Relaxed surfaces of Ca3Cu4Ge4 (Immm)

Miller indices refer to the conventional cell with roughly a = 4.2 Å, b = 4.2 Å, c = 24.3 Å. A slab's termination, or an adsorbate's site, needn't be the most stable one. Unless it was free, the lattice is the bulk crystal's, which may come from another functional.

A (114) slab with Ca3Cu2Ge6 beyond the crystal's formula (12 Ca, 14 Cu and 18 Ge atoms), relaxed in r2SCAN+rVV10:
44
Lattice="5.8608 0 0 -2.906 13.3814 0 0 0 24.4205" pbc="T T F"
Ge 1.415 7.233 7.613
Ge 1.628 1.37 7.83
Ge 3.118 10.944 7.788
Ca -1.489 8.157 7.948
Ca 0.036 12.058 8.199
Ca 4.408 2.599 8.546
Cu 0.174 5.453 8.525
Cu 1.497 9.383 8.483
Cu 2.691 5.465 8.555
Ge 2.881 13.189 8.682
Ge 1.432 3.461 9.02
Ge 4.388 5.946 10.136
Ge -0.12 9.726 10.209
Cu 4.32 0.205 10.516
Ca 1.427 7.033 10.79
Cu -0.021 4.104 10.871
Cu 2.925 4.116 10.886
Ca 2.859 10.796 10.941
Ca 1.439 1.294 11.201
Cu -1.501 8.086 11.2
Ge -0.011 11.909 11.384
Ge 4.398 2.31 11.65
Ge 1.426 4.654 12.771
Ge 2.929 8.437 13.036
Ca 4.386 5.67 13.22
Cu -1.442 12.26 13.22
Cu 2.899 2.848 13.535
Cu -0.016 2.86 13.55
Ca 0.059 9.549 13.48
Ca 1.491 13.313 13.63
Cu 1.504 6.759 13.905
Ge 3.039 10.62 14.212
Ge 1.436 1.018 14.284
Ge 4.392 3.503 15.4
Ge 0.037 7.157 15.739
Cu -0.21 1.511 15.896
Cu 3.133 1.499 15.865
Ca 1.416 4.365 15.874
Cu 1.421 10.963 15.937
Ca 2.882 8.288 16.221
Ca -1.454 12.189 16.473
Ge 4.196 5.594 16.59
Ge -0.2 9.402 16.632
Ge 1.503 13.112 16.808

A (114) slab with Ca3Cu2Ge4 beyond the crystal's formula (24 Ca, 30 Cu and 32 Ge atoms), relaxed in r2SCAN+rVV10:
86
Lattice="5.8608 0 0 0.0487 26.7627 0 0 0 24.4205" pbc="T T F"
Ge 4.362 20.69 7.523
Ge 1.387 7.142 7.641
Ge 2.971 10.848 7.685
Ge 5.878 24.493 7.748
Ca 1.429 21.642 7.916
Ca 4.334 8.096 7.993
Ca 5.765 11.951 8.22
Cu 4.355 14.731 8.171
Ca 2.827 25.514 8.338
Cu 3.14 18.892 8.433
Cu 5.68 18.945 8.437
Cu 4.361 22.828 8.427
Cu 1.414 9.294 8.493
Ge 2.775 13.075 8.546
Ca 1.502 16.059 8.479
Cu 0.182 5.365 8.587
Cu 2.702 5.423 8.587
Ca 4.439 2.712 8.683
Ge 5.747 26.654 8.734
Ge 4.468 16.926 8.856
Ge 1.491 3.391 9.041
Ge 1.496 19.333 10.071
Ge 4.384 5.854 10.201
Ge 2.856 23.118 10.249
Ge 5.749 9.657 10.284
Cu 1.355 13.59 10.394
Cu 4.277 0.247 10.593
Ca 4.406 20.417 10.718
Ca 1.44 6.968 10.847
Cu 2.983 17.485 10.75
Cu 5.859 17.521 10.78
Ca 2.848 10.774 10.904
Ca 5.803 24.19 10.933
Cu 0.066 4.074 10.953
Cu 2.846 4.08 10.967
Ca 4.374 14.71 11.122
Cu 4.353 8.018 11.239
Cu 1.471 21.456 11.166
Ca 1.401 1.303 11.25
Ge 5.826 11.908 11.34
Ge 2.915 25.303 11.417
Ge 1.466 15.712 11.523
Ge 4.375 2.339 11.736
Ge 4.404 18.007 12.685
Ge 1.452 4.633 12.898
Ge 0.052 21.805 13.004
Ge 2.953 8.437 13.081
Cu 4.426 12.328 13.181
Ca 1.517 19.043 13.17
Ca 4.405 5.635 13.299
Cu 1.496 25.652 13.255
Ca 0.071 9.572 13.517
Cu 0.073 16.266 13.453
Cu 2.852 16.271 13.468
Ca 3.025 22.918 13.487
Cu 2.92 2.824 13.64
Ca 1.478 13.378 13.573
Cu 5.796 2.861 13.67
Ca 4.421 26.692 13.703
Cu 4.502 20.099 13.828
Cu 1.563 6.755 14.027
Ge 3.03 10.688 14.137
Ge 4.395 14.491 14.219
Ge 0.111 23.99 14.171
Ge 1.422 1.013 14.349
Ge 1.427 16.955 15.38
Ge 4.311 3.419 15.564
Ca 4.34 17.634 15.737
Ge 3.08 20.454 15.687
Cu 0.216 14.922 15.834
Cu 2.736 14.981 15.833
Ca 1.417 4.287 15.941
Ge 0.144 7.271 15.875
Cu 1.504 11.052 15.927
Cu 3.099 1.4 15.983
Cu 5.639 1.453 15.987
Cu 4.467 24.281 15.993
Ca 0.14 21.594 16.082
Cu 4.424 5.615 16.249
Ca 3.014 8.394 16.201
Ca 4.444 12.25 16.428
Ca 1.538 25.466 16.504
Ge 5.808 9.498 16.735
Ge 2.95 22.616 16.673
Ge 1.531 13.203 16.78
Ge 4.466 26.418 16.898

A (114) slab (12 Ca, 16 Cu and 16 Ge atoms), relaxed in r2SCAN+rVV10:
44
Lattice="5.8608 0 0 -2.906 13.3814 0 0 0 24.4205" pbc="T T F"
Ge 1.38 7.213 7.568
Ge 2.978 10.893 7.688
Ca -1.522 8.151 7.952
Cu 1.41 1.366 8.206
Ca -0.092 11.988 8.237
Cu 0.16 5.446 8.52
Cu 2.725 5.529 8.527
Cu 1.413 9.341 8.475
Ca 4.405 2.686 8.571
Ge 2.774 13.104 8.574
Ge 1.513 3.527 8.973
Ge 4.396 5.91 10.164
Ge -0.104 9.68 10.274
Cu 4.271 0.213 10.436
Ca 1.445 7 10.803
Cu 0.038 4.088 10.884
Cu 2.878 4.121 10.908
Ca 2.85 10.788 10.908
Ca 1.415 1.308 11.18
Cu -1.499 8.049 11.226
Ge -0.03 11.909 11.361
Ge 4.368 2.309 11.606
Ge 1.456 4.656 12.815
Ge 2.948 8.437 13.06
Ca 4.409 5.656 13.241
Cu -1.443 12.296 13.194
Cu 2.946 2.843 13.513
Cu -0.075 2.877 13.536
Ca 0.068 9.557 13.513
Ca 1.473 13.345 13.618
Cu 1.553 6.751 13.985
Ge 3.022 10.666 14.146
Ge 1.429 1.054 14.257
Ge 4.311 3.437 15.447
Ca 1.42 4.278 15.849
Ge 0.144 7.242 15.847
Cu 3.099 1.436 15.894
Cu -0.197 1.518 15.901
Cu 1.505 11.004 15.946
Cu 4.414 5.598 16.215
Ca 3.01 8.358 16.184
Ca -1.42 12.195 16.468
Ge -0.06 9.453 16.732
Ge 1.539 13.133 16.853

A (114) slab with Ca3Cu2Ge4 beyond the crystal's formula (15 Ca, 18 Cu and 20 Ge atoms), relaxed in r2SCAN+rVV10:
53
Lattice="5.8608 0 0 -2.906 13.3814 0 0 0 27.0549" pbc="T T F"
Ge 1.42 7.219 7.567
Ge 2.889 11.044 7.718
Ca -1.524 8.196 7.962
Ca -0.135 12.062 8.31
Cu 0.186 5.434 8.489
Cu 2.716 5.462 8.482
Cu 1.407 9.372 8.454
Ca 4.447 2.714 8.618
Ge 2.786 13.221 8.682
Ge 1.482 3.467 8.986
Ge 4.387 5.886 10.111
Ge -0.091 9.704 10.284
Cu 4.28 0.225 10.545
Ca 1.438 6.991 10.743
Cu 0.037 4.09 10.9
Cu 2.874 4.098 10.898
Ca 2.841 10.8 10.909
Ca 1.403 1.289 11.127
Cu -1.502 8.036 11.165
Ge -0.042 11.921 11.392
Ge 4.367 2.324 11.659
Ge 1.449 4.666 12.804
Ge 2.93 8.423 12.991
Cu -1.486 12.268 13.205
Ca 4.385 5.629 13.26
Cu 0.001 2.847 13.519
Cu 2.881 2.834 13.536
Ca -0.012 9.531 13.527
Ca 4.357 0.052 13.795
Cu 1.462 6.794 13.85
Ge 2.906 10.639 14.064
Ge 1.432 1.015 14.251
Ge 4.375 3.357 15.396
Ge 0.017 7.141 15.663
Ca 1.479 4.392 15.928
Cu 1.478 11.027 15.89
Ca 2.995 8.262 16.146
Cu 0.007 1.583 16.157
Cu 2.845 1.591 16.155
Ca -1.462 12.071 16.312
Cu 4.462 5.456 16.51
Ge 0.066 9.358 16.771
Ge 1.45 13.176 16.944
Ge 1.4 2.214 18.069
Ca 4.296 2.967 18.437
Ge 3.05 5.841 18.373
Cu 0.166 0.219 18.573
Cu 2.695 0.247 18.566
Cu -1.431 9.69 18.601
Ca 0.111 7 18.745
Ca 1.5 10.867 19.093
Ge 2.948 8.018 19.337
Ge -1.444 11.843 19.488

A (114) slab with Ca7Cu2Ge6 beyond the crystal's formula (28 Ca, 30 Cu and 34 Ge atoms), relaxed in r2SCAN+rVV10:
92
Lattice="5.8608 0 0 0.0487 26.7627 0 0 0 28.1918" pbc="T T F"
Ca 5.765 0.296 7.826
Ge 2.917 1.391 8.127
Ca 1.729 4.162 8.197
Ge 1.398 6.933 9.348
Ge 4.413 20.735 9.39
Ge 2.87 10.815 9.601
Ge 0.052 24.549 9.556
Ca 1.489 21.704 9.804
Cu 1.447 1.568 9.936
Ca 4.32 8.038 9.868
Ca 5.73 11.868 10.097
Ca 2.945 25.615 10.116
Cu 3.184 18.895 10.244
Cu 5.696 18.931 10.239
Cu 1.394 9.095 10.333
Ca 1.588 16.054 10.287
Cu 4.456 22.867 10.332
Ge 2.795 13.065 10.389
Cu 5.798 5.404 10.477
Ca 4.368 2.628 10.622
Cu 2.876 5.474 10.592
Ge 4.485 16.898 10.66
Ge 0.05 26.646 10.855
Ge 1.4 3.606 11.144
Ge 1.518 19.332 11.856
Ge 2.905 23.138 12.135
Ge 5.799 9.628 12.161
Cu 1.379 13.537 12.23
Ge 4.396 5.914 12.332
Ca 4.434 20.415 12.528
Cu 4.341 0.211 12.62
Cu 0.042 17.483 12.563
Cu 2.991 17.46 12.561
Ca 1.431 6.952 12.755
Ca 2.866 10.743 12.785
Ca 4.382 14.656 12.766
Ca 5.836 24.188 12.778
Cu 2.879 4.113 13.007
Cu 1.494 21.453 13.007
Cu 5.821 4.099 13.055
Ca 1.41 1.343 13.241
Cu 4.383 8.081 13.206
Ge 5.833 11.883 13.171
Ge 1.483 15.666 13.29
Ge 2.877 25.311 13.304
Ge 4.346 2.31 13.73
Ge 4.433 18.036 14.461
Ge 1.435 4.68 14.902
Ge 0.09 21.798 14.888
Ge 2.946 8.463 15.021
Cu 4.396 12.265 14.986
Ca 1.509 19.003 14.951
Cu 2.958 16.246 15.137
Cu 0.04 16.233 15.185
Cu 1.473 25.655 15.185
Ca 4.397 5.689 15.425
Ca 0.052 9.603 15.407
Ca 1.487 13.394 15.437
Ca 2.991 22.92 15.414
Cu 2.876 2.863 15.628
Cu 5.788 2.885 15.631
Cu 4.438 20.135 15.572
Ca 4.393 26.694 15.663
Ge 4.383 14.432 15.86
Cu 1.539 6.808 15.961
Ge 2.98 10.717 16.031
Ge 0.061 23.97 16.057
Ge 1.4 1.013 16.336
Ge 1.519 16.739 17.048
Ge 2.917 20.462 17.337
Ge 4.294 3.447 17.532
Cu 0.042 14.872 17.6
Ca 4.411 17.718 17.569
Cu 2.981 14.942 17.715
Ge 0.123 7.281 17.803
Cu 5.595 1.451 17.947
Ca 1.331 4.292 17.904
Cu 1.524 11.25 17.859
Cu 4.372 24.241 17.859
Cu 3.083 1.415 17.953
Ca 3.049 8.477 18.095
Ca 5.883 21.494 18.076
Ca 4.459 12.307 18.324
Cu 1.472 18.778 18.256
Ca 1.478 25.404 18.388
Ge 0.048 9.531 18.591
Ge 2.915 22.559 18.635
Ge 1.521 13.413 18.843
Ge 4.414 26.374 18.801
Ca 1.189 16.184 19.995
Ge 5.862 18.955 20.065
Ca 3.014 20.05 20.366

A (114) slab with Ca6Cu2Ge14 beyond the crystal's formula (24 Ca, 26 Cu and 38 Ge atoms), relaxed in r2SCAN+rVV10:
88
Lattice="11.7216 0 0 -2.906 13.3814 0 0 0 24.4205" pbc="T T F"
Ge 7.274 7.188 7.546
Ge 1.39 7.22 7.634
Ge 1.629 1.362 7.817
Ge 7.485 1.358 7.766
Ge 3.153 10.923 7.788
Ge 9.026 10.915 7.804
Ca -1.477 8.158 7.941
Ca 4.366 8.106 7.967
Ge 8.825 5.309 8.081
Ca 5.928 12.036 8.194
Ca 0.075 12.065 8.194
Ca 10.277 2.534 8.509
Ca 4.409 2.603 8.531
Cu 0.107 5.449 8.532
Cu 7.43 9.321 8.531
Cu 1.517 9.378 8.487
Cu 6.078 5.429 8.578
Cu 2.655 5.457 8.601
Ge 2.914 13.187 8.674
Ge 8.764 13.158 8.69
Ge 7.341 3.435 9.036
Ge 1.402 3.453 9.005
Ge 4.391 5.925 10.156
Ge 10.199 5.947 10.226
Ge -0.126 9.725 10.196
Ge 5.736 9.712 10.181
Cu 4.349 0.188 10.499
Cu 10.209 0.174 10.528
Ca 7.322 6.997 10.747
Ca 1.409 7.035 10.784
Cu -0.044 4.104 10.851
Cu 2.892 4.108 10.883
Cu 5.897 4.103 10.888
Ca 2.879 10.797 10.949
Cu 8.774 4.069 11.005
Ca 8.736 10.801 10.959
Ca 1.455 1.277 11.157
Ca 7.328 1.268 11.192
Cu -1.533 8.108 11.193
Cu 4.361 8.081 11.202
Ge 0.013 11.907 11.381
Ge 5.863 11.889 11.385
Ge 4.411 2.299 11.598
Ge 10.29 2.282 11.655
Ge 1.395 4.682 12.766
Ge 7.274 4.665 12.822
Ge 8.766 8.439 13.039
Ge 2.916 8.456 13.035
Ca 4.357 5.697 13.228
Cu -1.41 12.238 13.227
Cu 4.418 12.264 13.218
Ca 10.23 5.687 13.264
Cu 2.911 2.895 13.416
Cu 5.788 2.861 13.532
Cu 8.793 2.857 13.538
Ca 0.043 9.545 13.461
Ca 5.9 9.548 13.472
Cu 0.008 2.86 13.57
Ca 7.37 13.311 13.636
Ca 1.457 13.349 13.674
Cu 1.476 6.79 13.893
Cu 7.336 6.776 13.922
Ge 1.486 1.017 14.194
Ge 3.043 10.634 14.239
Ge 8.905 10.62 14.225
Ge 7.294 1.039 14.265
Ge 4.344 3.529 15.384
Ge 10.283 3.512 15.415
Ge 0.015 7.187 15.731
Ge 5.865 7.158 15.746
Cu 5.607 1.535 15.842
Cu 9.03 1.508 15.819
Cu -0.143 1.515 15.888
Ca 1.408 4.43 15.912
Ca 7.276 4.361 15.889
Cu 1.349 11.024 15.889
Cu 7.262 10.967 15.933
Ca 2.851 8.31 16.226
Ca 8.704 8.28 16.226
Ge 2.861 1.655 16.34
Ca -1.466 12.187 16.48
Ca 4.413 12.239 16.453
Ge 10.056 5.602 16.603
Ge -0.247 9.43 16.617
Ge 5.626 9.422 16.632
Ge 4.2 5.606 16.654
Ge 7.389 13.125 16.786
Ge 1.505 13.157 16.874

A (114) slab with Ca3Ge8 beyond the crystal's formula (12 Ca, 12 Cu and 20 Ge atoms), relaxed in r2SCAN+rVV10:
44
Lattice="5.8608 0 0 -2.906 13.3814 0 0 0 24.4205" pbc="T T F"
Ge 1.434 7.076 7.636
Ge 1.684 1.337 7.826
Ge 3.213 10.866 7.814
Ca -1.441 8.111 7.958
Ge 3.109 5.283 8.128
Ca 0.127 12.019 8.184
Ca 4.439 2.505 8.478
Cu -0.072 5.391 8.47
Cu 1.611 9.263 8.545
Ge 2.956 13.144 8.668
Ge 1.446 3.513 8.96
Ge -0.102 9.719 10.182
Ge 4.359 5.96 10.311
Cu 4.381 0.177 10.497
Ca 1.448 6.966 10.735
Cu 0.024 4.127 10.871
Cu 2.878 4.101 10.966
Ca 2.898 10.807 10.965
Ca 1.479 1.291 11.124
Cu -1.532 8.132 11.205
Ge 0.028 11.9 11.376
Ge 4.428 2.299 11.601
Ge 1.396 4.665 12.819
Ge 2.89 8.446 13.045
Cu -1.411 12.213 13.216
Ca 4.345 5.674 13.297
Cu -0.061 2.837 13.549
Cu 2.946 2.863 13.454
Ca 0.02 9.539 13.456
Ca 1.47 13.379 13.686
Cu 1.443 6.787 13.924
Ge 1.465 1.005 14.11
Ge 3.021 10.627 14.238
Ge 4.379 3.451 15.461
Ge -0.038 7.202 15.753
Ca 1.385 4.459 15.943
Cu 1.307 11.082 15.876
Cu 0.035 1.574 15.95
Ca 2.791 8.327 16.236
Ge 2.715 1.681 16.293
Ca -1.501 12.234 16.463
Ge 4.14 5.628 16.594
Ge -0.295 9.479 16.606
Ge 1.485 13.269 16.784

A (114) slab with Ca6Cu2Ge14 beyond the crystal's formula (24 Ca, 26 Cu and 38 Ge atoms), relaxed in r2SCAN+rVV10:
88
Lattice="5.8608 0 0 0.0487 26.7627 0 0 0 24.4205" pbc="T T F"
Ge 1.505 7.13 7.609
Ge 4.303 20.392 7.62
Ge 3.063 10.911 7.742
Ge 0.077 24.217 7.703
Ge 4.546 14.74 7.78
Ca 4.414 8.201 7.973
Ca 1.43 21.491 7.998
Ge 5.672 5.379 8.093
Cu 1.378 1.434 8.212
Ca 5.869 12.02 8.181
Ge 0.162 18.656 8.154
Ca 2.9 25.326 8.219
Ca 1.454 15.881 8.449
Cu 3.06 5.495 8.463
Cu 1.486 9.32 8.478
Cu 2.782 18.743 8.466
Cu 4.44 22.579 8.508
Ca 4.41 2.64 8.566
Ge 2.869 13.157 8.629
Ge 5.775 26.459 8.551
Ge 1.524 3.653 8.94
Ge 4.324 16.894 8.955
Ge 5.79 9.695 10.249
Ge 4.486 5.938 10.338
Ge 1.414 19.333 10.333
Ge 2.89 23.052 10.272
Cu 4.31 0.207 10.415
Cu 1.408 13.547 10.473
Ca 1.482 6.951 10.74
Ca 4.377 20.331 10.745
Cu 2.903 4.16 10.92
Ca 2.875 10.785 10.919
Cu 2.935 17.489 10.898
Cu 5.782 17.483 10.934
Ca 5.83 24.174 10.917
Cu 0.125 4.069 10.976
Ca 1.449 1.307 11.104
Ca 4.367 14.671 11.098
Cu 1.418 21.496 11.236
Cu 4.404 8.096 11.26
Ge 2.95 25.293 11.335
Ge 5.867 11.888 11.382
Ge 1.436 15.666 11.546
Ge 4.394 2.314 11.593
Ge 4.385 18.031 12.828
Ge 1.482 4.68 12.874
Ge 2.912 8.458 13.039
Ge 5.878 21.815 13.086
Cu 4.375 12.25 13.161
Cu 1.549 25.613 13.185
Ca 4.412 5.674 13.322
Ca 1.469 19.039 13.316
Cu 2.793 16.277 13.444
Cu 2.997 2.863 13.487
Cu 5.844 2.857 13.523
Ca 0.043 9.56 13.501
Cu 5.876 16.185 13.501
Ca 2.997 22.934 13.503
Ca 4.402 0.014 13.675
Ca 1.436 13.395 13.68
Cu 1.511 6.798 13.948
Cu 4.469 20.138 14.006
Ge 1.504 1.012 14.088
Ge 4.293 14.407 14.083
Ge 0.077 24.056 14.149
Ge 2.989 10.651 14.171
Ge 4.455 3.451 15.466
Ge 1.394 16.692 15.48
Ge 0.049 7.189 15.791
Cu 1.432 11.025 15.942
Ca 4.369 17.706 15.855
Ge 3.052 20.649 15.87
Cu 4.388 24.53 15.913
Cu 0.136 1.602 15.955
Ca 1.464 4.464 15.971
Cu 5.719 14.851 15.958
Ca 2.91 8.325 16.24
Cu 1.54 18.912 16.209
Ca 0.067 21.782 16.201
Ge 2.756 1.689 16.266
Ge 3.107 14.966 16.327
Ca 4.365 12.145 16.448
Ca 1.537 25.617 16.422
Ge 4.233 5.606 16.641
Ge 5.716 9.435 16.679
Ge 2.89 22.891 16.717
Ge 1.414 13.215 16.812
Ge 4.525 26.716 16.8

A (114) slab with Ca6Ge14 beyond the crystal's formula (15 Ca, 12 Cu and 26 Ge atoms), relaxed in r2SCAN+rVV10:
53
Lattice="5.8608 0 0 -2.906 13.3814 0 0 0 26.6342" pbc="T T F"
Ge 0.112 9.665 7.447
Ge 4.521 0.037 7.579
Ca 1.463 6.893 7.845
Ge 0.131 4.016 7.908
Ge 2.734 4.021 7.891
Ca 2.932 10.749 8.023
Ge -1.454 8.002 8.244
Ca 1.453 1.179 8.26
Ge -0.045 11.875 8.513
Ge 4.352 2.207 8.762
Ge 1.457 4.623 10.054
Ge 2.901 8.467 10.152
Ca 4.404 5.633 10.306
Cu -1.5 12.27 10.326
Cu -0.055 2.797 10.718
Cu 2.941 2.782 10.707
Ca -0.027 9.527 10.724
Cu 1.456 6.803 10.947
Ca 4.359 0 10.969
Ge 2.909 10.663 11.229
Ge 1.451 1.001 11.406
Ge 4.361 3.381 12.584
Ge -0.019 7.145 12.746
Cu 1.456 10.968 13.048
Ca 1.425 4.349 13.087
Cu -0.033 1.553 13.313
Cu 2.891 1.561 13.321
Ca 2.906 8.248 13.317
Ca -1.474 12.147 13.548
Cu 4.356 5.527 13.586
Ge -0.029 9.351 13.888
Ge 1.451 13.114 14.05
Ge 1.407 2.113 15.228
Ge 2.903 5.832 15.406
Ca 4.359 3.114 15.666
Cu -1.505 9.692 15.687
Cu 2.913 0.317 15.916
Cu 5.777 0.332 15.927
Ca -0.022 6.968 15.91
Cu 1.451 4.225 16.308
Ca 1.408 10.863 16.329
Ge 2.911 8.029 16.482
Ge -1.506 11.872 16.58
Ge 4.366 0.907 17.872
Ge -0.003 4.62 18.121
Ca 1.405 1.935 18.374
Ge 1.406 8.493 18.39
Ca 2.88 5.746 18.611
Ge -0.18 12.479 18.726
Ge 3.078 12.475 18.743
Ca -1.512 9.602 18.789
Ge 4.197 3.077 19.055
Ge -0.161 6.83 19.187

A (114) slab with Ca3Cu2Ge6 beyond the crystal's formula (12 Ca, 14 Cu and 18 Ge atoms), relaxed in r2SCAN+rVV10:
44
Lattice="5.8608 0 0 -2.906 13.3814 0 0 0 24.4205" pbc="T T F"
Ge 1.446 7.093 7.568
Ge 2.898 10.874 7.686
Ca -1.52 8.194 7.974
Ge -0.255 5.375 8.085
Cu 1.322 1.447 8.198
Ca -0.135 11.967 8.228
Cu 3.023 5.488 8.435
Cu 1.376 9.269 8.449
Ca 4.354 2.639 8.536
Ge 2.748 13.104 8.54
Ge 1.476 3.665 8.923
Ge 4.438 5.943 10.322
Ge -0.063 9.676 10.292
Cu 4.252 0.21 10.411
Ca 1.451 6.939 10.729
Cu 2.864 4.167 10.886
Ca 2.854 10.788 10.9
Cu 0.073 4.065 10.963
Ca 1.386 1.315 11.102
Cu -1.475 8.089 11.259
Ge -0.026 11.914 11.354
Ge 4.318 2.312 11.565
Ge 1.507 4.652 12.856
Ge 2.944 8.431 13.066
Cu -1.468 12.256 13.162
Ca 4.438 5.65 13.319
Cu 2.96 2.797 13.535
Cu -0.11 2.899 13.457
Ca 0.064 9.558 13.521
Ca 4.373 0.025 13.692
Cu 1.572 6.755 14.01
Ge 1.386 1.021 14.098
Ge 2.981 10.67 14.129
Ge 4.348 3.299 15.497
Ca 1.47 4.325 15.884
Ge 0.17 7.242 15.881
Cu 2.801 1.476 15.985
Cu 1.543 11.077 15.971
Cu 4.502 5.517 16.222
Ca 3.054 8.378 16.193
Ge 0.219 1.589 16.336
Ca -1.423 12.152 16.447
Ge 0.02 9.472 16.734
Ge 1.473 13.253 16.852

A (114) slab with Ca10Ge2 beyond the crystal's formula (34 Ca, 32 Cu and 34 Ge atoms), relaxed in r2SCAN+rVV10:
100
Lattice="11.7216 0 0 -2.906 13.3814 0 0 0 28.7282" pbc="T T F"
Ca 4.163 5.662 7.84
Ca 0.503 9.276 7.853
Ca 5.5 9.639 7.999
Ge 2.901 10.932 8.154
Ca 4.676 0.338 8.343
Ca 10.116 0.445 8.383
Ge 4.303 3.246 9.452
Ge 10.157 3.206 9.529
Ge 0.007 7.028 9.716
Ge 5.826 7.106 9.675
Cu 1.367 11.027 9.957
Cu 7.235 11.053 9.96
Ca 7.282 4.256 10.13
Ca 1.37 4.245 10.183
Ca 8.722 8.135 10.369
Ca 2.896 8.302 10.417
Cu 10.227 5.379 10.547
Cu 2.997 1.592 10.637
Cu 4.334 5.429 10.625
Cu -0.16 1.621 10.699
Cu 8.813 1.577 10.712
Cu 5.645 1.656 10.744
Ca 4.34 12.124 10.706
Ca -1.489 12.16 10.727
Ge -0.131 9.338 10.783
Ge 5.905 9.323 10.923
Ge 1.405 13.031 11.211
Ge 7.308 13.045 11.191
Ge 1.439 2.081 12.377
Ge 7.265 2.114 12.41
Ge 8.751 5.813 12.413
Ge 2.887 5.839 12.464
Cu -1.525 9.677 12.652
Cu 4.394 9.699 12.716
Ca 4.332 3.147 12.912
Ca 10.204 3.123 12.886
Ca -0.049 6.928 12.958
Ca 5.81 6.943 13.005
Cu 2.89 0.249 13.099
Cu 8.729 0.247 13.082
Cu -0.046 0.26 13.076
Cu 5.778 0.268 13.072
Ca 1.422 10.815 13.277
Ca 7.304 10.824 13.293
Cu 1.445 4.224 13.393
Cu 7.272 4.261 13.376
Ge 8.739 8.027 13.516
Ge 2.869 8.064 13.525
Ge -1.486 11.796 13.748
Ge 4.353 11.826 13.777
Ge 4.331 0.849 14.981
Ge 10.214 0.819 14.951
Ge -0.024 4.581 15.203
Ge 5.828 4.618 15.213
Cu 1.4 8.421 15.336
Ca 7.263 1.821 15.436
Cu 7.294 8.384 15.352
Ca 1.423 1.83 15.451
Cu -0.045 12.396 15.629
Cu 5.838 12.398 15.646
Ca 8.757 5.702 15.723
Cu 2.891 12.385 15.653
Cu 8.789 12.377 15.656
Ca 2.894 5.717 15.77
Ca -1.487 9.498 15.817
Ca 4.363 9.522 15.842
Cu 10.173 2.946 16.012
Cu 4.371 2.968 16.076
Ge -0.042 6.806 16.264
Ge 5.816 6.832 16.315
Ge 7.302 10.531 16.318
Ge 1.407 10.564 16.351
Ge -1.466 12.995 17.517
Ge 4.353 12.982 17.537
Ge 8.662 3.322 17.805
Ge 2.976 3.307 17.946
Ca 4.334 0.485 18.001
Ca 10.226 0.521 18.022
Cu 3.005 11.024 18.029
Cu 8.922 10.989 17.984
Cu 5.753 11.068 18.016
Cu -1.489 7.216 18.103
Cu -0.152 11.053 18.091
Cu 4.34 7.266 18.181
Ca -0.051 4.343 18.311
Ca 5.845 4.51 18.36
Ca 1.475 8.4 18.545
Ca 7.285 8.389 18.599
Cu 1.478 1.618 18.771
Cu 7.331 1.592 18.768
Ge 2.838 5.617 19.012
Ge 8.741 5.539 19.054
Ge 4.41 9.439 19.199
Ge -1.458 9.399 19.277
Ca 4.451 12.2 20.345
Ca -1.83 12.307 20.385
Ge -0.056 1.713 20.574
Ca 9.067 3.005 20.729
Ca 2.343 3.369 20.875
Ca -1.318 6.983 20.888

A (114) slab with Ca3Cu6Ge2 beyond the crystal's formula (24 Ca, 34 Cu and 30 Ge atoms), relaxed in r2SCAN+rVV10:
88
Lattice="11.7216 0 0 -2.906 13.3814 0 0 0 24.4205" pbc="T T F"
Ge 7.305 7.177 7.425
Ge 1.39 7.208 7.568
Ge 2.962 10.902 7.674
Cu 8.679 10.918 7.895
Ca -1.521 8.1 7.989
Ca 4.359 8.158 7.957
Cu 1.374 1.404 8.114
Cu 7.257 1.386 8.201
Ca 5.758 11.995 8.249
Ca -0.103 12.038 8.296
Cu 1.387 9.353 8.44
Cu 0.17 5.45 8.542
Cu 2.734 5.522 8.523
Cu 6.036 5.481 8.503
Cu 8.595 5.52 8.514
Ge 8.645 13.14 8.544
Ca 4.411 2.689 8.579
Ca 10.252 2.684 8.558
Cu 7.271 9.195 8.552
Ge 2.77 13.111 8.574
Ge 1.517 3.52 8.989
Ge 7.358 3.544 8.997
Ge 4.39 5.901 10.164
Ge 10.252 5.901 10.179
Ge -0.077 9.67 10.276
Ge 5.754 9.701 10.3
Cu 10.193 0.186 10.435
Cu 4.304 0.194 10.464
Ca 1.451 6.999 10.804
Ca 7.307 6.984 10.791
Cu 0.04 4.09 10.897
Cu 2.883 4.116 10.919
Cu 5.89 4.081 10.91
Cu 8.746 4.118 10.919
Ca 2.865 10.773 10.906
Ca 8.723 10.808 10.866
Ca 1.407 1.275 11.149
Ca 7.293 1.3 11.171
Cu 4.389 8.039 11.225
Cu -1.515 8.063 11.209
Ge -0.004 11.892 11.389
Ge 5.827 11.927 11.381
Ge 4.363 2.296 11.604
Ge 10.228 2.296 11.598
Ge 1.457 4.668 12.823
Ge 7.322 4.668 12.817
Ge 2.952 8.418 13.039
Ge 8.783 8.454 13.031
Ca 4.392 5.664 13.25
Cu -1.428 12.282 13.212
Cu 4.39 12.307 13.196
Ca 10.278 5.69 13.272
Cu 2.939 2.846 13.502
Cu 8.802 2.849 13.502
Cu -0.076 2.874 13.523
Cu 5.795 2.883 13.511
Ca 5.914 9.572 13.515
Ca 0.056 9.538 13.554
Ca 7.328 13.347 13.616
Ca 1.472 13.362 13.63
Cu 1.492 6.779 13.986
Cu 7.381 6.77 13.956
Ge 3.025 10.644 14.12
Ge 8.856 10.675 14.144
Ge 1.433 1.063 14.242
Ge 7.295 1.063 14.257
Ge 4.327 3.42 15.424
Ge 10.168 3.444 15.432
Ca 7.274 4.276 15.842
Ge 6.009 7.234 15.847
Cu 3.09 1.445 15.907
Cu 8.951 1.442 15.898
Cu -0.207 1.514 15.879
Cu 5.649 1.483 15.917
Ca 1.433 4.28 15.862
Ge 0.134 7.205 15.876
Cu 1.508 11.15 15.869
Cu 7.392 10.992 15.98
Ca 8.882 8.308 16.124
Cu 4.428 5.579 16.22
Ca 3.021 8.351 16.172
Cu 10.311 5.56 16.306
Ca -1.422 12.245 16.432
Cu 0.1 9.427 16.526
Ca 4.42 12.187 16.464
Ge 5.817 9.443 16.746
Ge 7.389 13.137 16.853
Ge 1.474 13.169 16.996
